Relaxed structures from a DFT study of Co(Me-amd) adsorbed on Co(0001)

They can include metastable forms and reference structures, such as a clean host or a free molecule. Learned potentials proposed many of the starting structures, and made any amorphous part.

A slab (C4Co65H9N2, net moment 105.1 μB), relaxed in rev-vdW-DF2 with the first 32 atoms held:
80
Lattice="9.913 0 0 -4.9565 8.5849 0 0 0 25" pbc="T T F"
Co 0 1.431 6
Co 2.478 1.431 6
Co 4.957 1.431 6
Co 7.435 1.431 6
Co -1.239 3.577 6
Co 1.239 3.577 6
Co 3.717 3.577 6
Co 6.196 3.577 6
Co -2.478 5.723 6
Co 0 5.723 6
Co 2.478 5.723 6
Co 4.957 5.723 6
Co -3.717 7.87 6
Co -1.239 7.87 6
Co 1.239 7.87 6
Co 3.717 7.87 6
Co 1.239 0.715 8.001
Co 3.717 0.715 8.001
Co 6.196 0.715 8.001
Co 8.674 0.715 8.001
Co 0 2.862 8.001
Co 2.478 2.862 8.001
Co 4.957 2.862 8.001
Co 7.435 2.862 8.001
Co -1.239 5.008 8.001
Co 1.239 5.008 8.001
Co 3.717 5.008 8.001
Co 6.196 5.008 8.001
Co -2.478 7.154 8.001
Co 0 7.154 8.001
Co 2.478 7.154 8.001
Co 4.957 7.154 8.001
Co 2.487 1.431 10.031
Co 4.971 1.413 10.012
Co 7.438 1.425 10.031
Co 0.004 1.452 10.046
Co 1.231 3.572 10.04
Co 3.705 3.594 9.994
Co -2.49 5.71 10.05
Co 0.011 5.721 10.016
Co 2.494 5.728 10.038
Co -3.724 7.874 10.02
Co -1.236 7.866 10.03
Co 1.25 7.874 10.044
Co 3.726 7.852 10.025
Co -1.233 3.588 10.057
Co 6.218 3.578 10.067
Co 4.985 5.697 10.074
Co 8.695 0.645 11.939
Co 4.853 2.838 11.911
Co -2.481 7.196 11.943
Co 1.242 0.725 11.966
Co 3.716 0.718 11.99
Co 6.174 0.727 12.021
Co 2.448 2.863 11.971
Co 1.26 5.024 11.956
Co 3.722 4.998 11.996
Co -1.214 5.103 12.015
Co 4.973 7.139 11.97
Co 0.007 7.171 11.964
Co 2.481 7.155 11.984
Co 7.484 2.743 12.051
Co -0.004 2.887 12.078
Co 6.241 5.001 12.17
N -1.233 3.131 13.599
Co 5.97 3.169 13.75
C -1.487 4.52 13.916
N 7.013 4.78 14.058
H 8.849 1.196 14.441
H 0.477 4.851 14.716
H -2.827 6.832 14.671
C -1.067 2.245 14.77
C -0.558 5.146 14.939
H 5.527 6.002 14.895
H -0.607 6.242 14.917
C -3.297 5.873 14.959
H -0.118 2.449 15.294
H 8.007 2.386 15.483
H -0.806 4.807 15.964
H -3.02 5.641 16.002

A slab (C4Co65H9N2, net moment 105.6 μB), relaxed in rev-vdW-DF2 with the first 32 atoms held:
80
Lattice="9.913 0 0 -4.9565 8.5849 0 0 0 25" pbc="T T F"
Co 0 1.431 6
Co 2.478 1.431 6
Co 4.957 1.431 6
Co 7.435 1.431 6
Co -1.239 3.577 6
Co 1.239 3.577 6
Co 3.717 3.577 6
Co 6.196 3.577 6
Co -2.478 5.723 6
Co 0 5.723 6
Co 2.478 5.723 6
Co 4.957 5.723 6
Co -3.717 7.87 6
Co -1.239 7.87 6
Co 1.239 7.87 6
Co 3.717 7.87 6
Co 1.239 0.715 8.001
Co 3.717 0.715 8.001
Co 6.196 0.715 8.001
Co 8.674 0.715 8.001
Co 0 2.862 8.001
Co 2.478 2.862 8.001
Co 4.957 2.862 8.001
Co 7.435 2.862 8.001
Co -1.239 5.008 8.001
Co 1.239 5.008 8.001
Co 3.717 5.008 8.001
Co 6.196 5.008 8.001
Co -2.478 7.154 8.001
Co 0 7.154 8.001
Co 2.478 7.154 8.001
Co 4.957 7.154 8.001
Co 0.012 1.442 10.021
Co 2.488 1.425 10.033
Co 7.429 1.423 10.048
Co -1.222 3.572 10.029
Co 1.237 3.57 10.047
Co 3.71 3.567 10.024
Co 6.188 3.576 10.001
Co -2.473 5.719 10.031
Co 0.004 5.727 10.03
Co 4.963 5.718 10.028
Co 3.701 7.84 10.016
Co -3.714 7.869 10.028
Co -1.23 7.867 10.032
Co 4.984 1.414 10.062
Co 2.475 5.74 10.054
Co 1.271 7.883 10.103
Co 8.757 0.654 11.928
Co 3.726 4.987 11.949
Co 1.252 0.715 11.982
Co 3.699 0.711 11.964
Co 2.467 2.85 11.977
Co 4.944 2.881 11.952
Co 7.422 2.952 11.957
Co -1.237 5.009 11.98
Co 1.218 4.98 11.959
Co 6.198 5.019 11.971
Co -0.022 7.141 11.961
Co 4.986 7.138 11.959
Co -2.479 7.151 11.978
Co -0.024 2.844 12.051
Co 2.494 7.13 12.141
Co 6.158 0.717 12.162
Co 7.835 1.615 13.667
N 2.284 7.093 14.123
N 6.229 0.605 14.245
H 3.685 5.541 14.244
H 5.191 2.417 14.461
C 2.827 5.925 14.822
C 1.589 7.971 14.816
H 2.086 5.109 14.895
H 4.25 0.997 14.96
C 5.258 1.447 14.973
H 3.202 6.178 15.827
H 5.562 1.632 16.017
C 1.082 7.679 16.205
H -0.005 7.844 16.237
H 1.271 6.645 16.502
H 1.534 8.349 16.953

A slab (C4Co65H9N2, net moment 105.4 μB), relaxed in rev-vdW-DF2 with the first 32 atoms held:
80
Lattice="9.913 0 0 -4.9565 8.5849 0 0 0 25" pbc="T T F"
Co 0 1.431 6
Co 2.478 1.431 6
Co 4.957 1.431 6
Co 7.435 1.431 6
Co -1.239 3.577 6
Co 1.239 3.577 6
Co 3.717 3.577 6
Co 6.196 3.577 6
Co -2.478 5.723 6
Co 0 5.723 6
Co 2.478 5.723 6
Co 4.957 5.723 6
Co -3.717 7.87 6
Co -1.239 7.87 6
Co 1.239 7.87 6
Co 3.717 7.87 6
Co 1.239 0.715 8.001
Co 3.717 0.715 8.001
Co 6.196 0.715 8.001
Co 8.674 0.715 8.001
Co 0 2.862 8.001
Co 2.478 2.862 8.001
Co 4.957 2.862 8.001
Co 7.435 2.862 8.001
Co -1.239 5.008 8.001
Co 1.239 5.008 8.001
Co 3.717 5.008 8.001
Co 6.196 5.008 8.001
Co -2.478 7.154 8.001
Co 0 7.154 8.001
Co 2.478 7.154 8.001
Co 4.957 7.154 8.001
Co 0.001 1.434 10.035
Co 2.486 1.441 10.033
Co 4.963 1.446 10.043
Co 7.439 1.428 10.04
Co -1.229 3.578 10.042
Co 1.255 3.561 10.036
Co 6.186 3.564 10.043
Co -2.471 5.72 10.033
Co -0.011 5.729 9.995
Co 2.5 5.718 10.036
Co 4.952 5.712 10.033
Co -3.71 7.865 10.018
Co -1.233 7.865 10.033
Co 1.243 7.86 10.042
Co 3.715 7.868 10.034
Co 3.715 3.579 10.109
Co 1.22 0.698 11.947
Co 3.732 0.679 11.946
Co 1.212 5.024 11.919
Co 6.234 5.013 11.946
Co 4.962 7.179 11.947
Co 6.202 0.71 11.977
Co 8.672 0.717 11.98
Co -0.005 2.866 12.002
Co 7.443 2.86 11.978
Co -1.219 5.002 11.988
Co 0.015 7.14 11.987
Co -2.475 7.152 11.966
Co 2.472 7.157 12.002
Co 2.471 2.775 12.116
Co 4.982 2.848 12.11
Co 3.788 5.058 12.116
Co 2.174 4.466 13.862
N 3.02 2.667 13.986
C 4.359 3.21 14.045
N 4.154 4.641 13.987
H 3.288 0.639 14.624
H 6.039 5.43 14.628
H 1.625 1.277 14.687
H 4.651 6.546 14.687
C 2.68 1.536 14.852
C 4.958 5.504 14.853
H 5.425 1.577 14.965
H 6.308 3.111 14.964
C 5.313 2.662 15.082
H 2.826 1.798 15.915
H 4.803 5.247 15.917
H 4.951 2.871 16.108

A slab (C4Co65H9N2, net moment 105.8 μB), relaxed in rev-vdW-DF2 with the first 32 atoms held:
80
Lattice="9.913 0 0 -4.9565 8.5849 0 0 0 25" pbc="T T F"
Co 0 1.431 6
Co 2.478 1.431 6
Co 4.957 1.431 6
Co 7.435 1.431 6
Co -1.239 3.577 6
Co 1.239 3.577 6
Co 3.717 3.577 6
Co 6.196 3.577 6
Co -2.478 5.723 6
Co 0 5.723 6
Co 2.478 5.723 6
Co 4.957 5.723 6
Co -3.717 7.87 6
Co -1.239 7.87 6
Co 1.239 7.87 6
Co 3.717 7.87 6
Co 1.239 0.715 8.001
Co 3.717 0.715 8.001
Co 6.196 0.715 8.001
Co 8.674 0.715 8.001
Co 0 2.862 8.001
Co 2.478 2.862 8.001
Co 4.957 2.862 8.001
Co 7.435 2.862 8.001
Co -1.239 5.008 8.001
Co 1.239 5.008 8.001
Co 3.717 5.008 8.001
Co 6.196 5.008 8.001
Co -2.478 7.154 8.001
Co 0 7.154 8.001
Co 2.478 7.154 8.001
Co 4.957 7.154 8.001
Co 0.016 1.436 10.032
Co 2.485 1.425 10.033
Co 4.953 1.425 10.027
Co 7.444 1.426 10.027
Co -1.236 3.574 10.036
Co 3.727 3.59 10.05
Co 6.205 3.573 10.034
Co -2.468 5.722 10.035
Co 0.027 5.698 10.035
Co 4.946 5.707 10.048
Co -3.713 7.861 10.03
Co -1.245 7.875 10.014
Co 1.235 7.87 10.037
Co 3.736 7.878 10.002
Co 1.247 3.603 10.076
Co 2.479 5.706 10.077
Co 2.485 2.802 11.942
Co 2.531 7.204 11.925
Co 1.237 0.69 11.968
Co 3.745 0.682 12.001
Co 8.69 0.739 11.97
Co 6.193 0.775 12.008
Co -0.005 2.87 11.971
Co 4.976 2.856 11.962
Co 7.438 2.867 11.978
Co -1.232 4.988 11.984
Co 6.197 5.002 11.978
Co -2.489 7.141 11.977
Co -0.083 7.105 11.952
Co 4.965 7.15 11.955
Co 3.709 4.99 12.105
Co 1.276 5.062 12.231
Co 1.162 7.775 13.657
H 1.972 2.812 13.92
N 2.543 4.866 13.874
C 2.501 3.554 14.558
C 3.08 5.845 14.695
H 3.492 3.141 14.8
N 2.549 7.052 14.753
H 4.21 8.353 15.062
H 4.794 4.618 15.184
H 7.575 0.431 15.484
H 1.895 3.625 15.48
H 4.999 6.341 15.526
C 3.232 8.104 15.513
C 4.279 5.512 15.551
H 3.989 5.352 16.604
H 3.376 7.818 16.567

A slab (C4Co65H9N2, net moment 105.5 μB), relaxed in rev-vdW-DF2 with the first 32 atoms held:
80
Lattice="9.913 0 0 -4.9565 8.5849 0 0 0 25" pbc="T T F"
Co 0 1.431 6
Co 2.478 1.431 6
Co 4.957 1.431 6
Co 7.435 1.431 6
Co -1.239 3.577 6
Co 1.239 3.577 6
Co 3.717 3.577 6
Co 6.196 3.577 6
Co -2.478 5.723 6
Co 0 5.723 6
Co 2.478 5.723 6
Co 4.957 5.723 6
Co -3.717 7.87 6
Co -1.239 7.87 6
Co 1.239 7.87 6
Co 3.717 7.87 6
Co 1.239 0.715 8.001
Co 3.717 0.715 8.001
Co 6.196 0.715 8.001
Co 8.674 0.715 8.001
Co 0 2.862 8.001
Co 2.478 2.862 8.001
Co 4.957 2.862 8.001
Co 7.435 2.862 8.001
Co -1.239 5.008 8.001
Co 1.239 5.008 8.001
Co 3.717 5.008 8.001
Co 6.196 5.008 8.001
Co -2.478 7.154 8.001
Co 0 7.154 8.001
Co 2.478 7.154 8.001
Co 4.957 7.154 8.001
Co 4.928 1.425 9.997
Co 7.482 1.431 9.992
Co -1.222 3.584 10.026
Co 1.248 3.564 10.03
Co 3.716 3.567 10.024
Co 6.195 3.571 10.014
Co -2.469 5.721 10.029
Co 0.013 5.718 10.022
Co 2.48 5.736 10.043
Co 4.958 5.734 10.033
Co 1.255 7.846 10.037
Co -3.721 7.856 10.037
Co -0.009 1.409 10.075
Co 2.482 1.414 10.054
Co -1.225 7.868 10.05
Co 3.715 7.882 10.123
Co 6.211 0.834 11.835
Co 7.444 2.918 11.939
Co 3.72 4.945 11.93
Co 1.251 0.708 11.977
Co 2.476 2.833 11.979
Co 0.002 2.867 11.977
Co 4.955 2.861 11.965
Co -1.231 5.02 11.974
Co 1.227 4.982 11.97
Co 6.212 5 11.956
Co -2.472 7.149 11.976
Co -0.002 7.121 12.029
Co 4.962 7.106 12.049
Co 3.755 0.683 12.059
Co 2.491 7.076 12.132
Co 8.655 0.781 12.245
N 3.83 7.119 13.637
Co 1.05 8.354 13.687
C 3.971 8.456 14.11
N 7.746 0.564 14.224
H 3.689 5.102 14.273
C 3.875 6.101 14.703
H -3.907 8.176 14.742
H 6.782 2.327 14.823
H -1.361 2.474 14.785
C 0.172 0.184 15.032
H 0.451 1.244 14.989
C 7.721 1.793 15.03
H 4.859 6.078 15.202
H 3.085 6.302 15.451
H 7.763 1.54 16.104
H 4.861 8.527 16.078
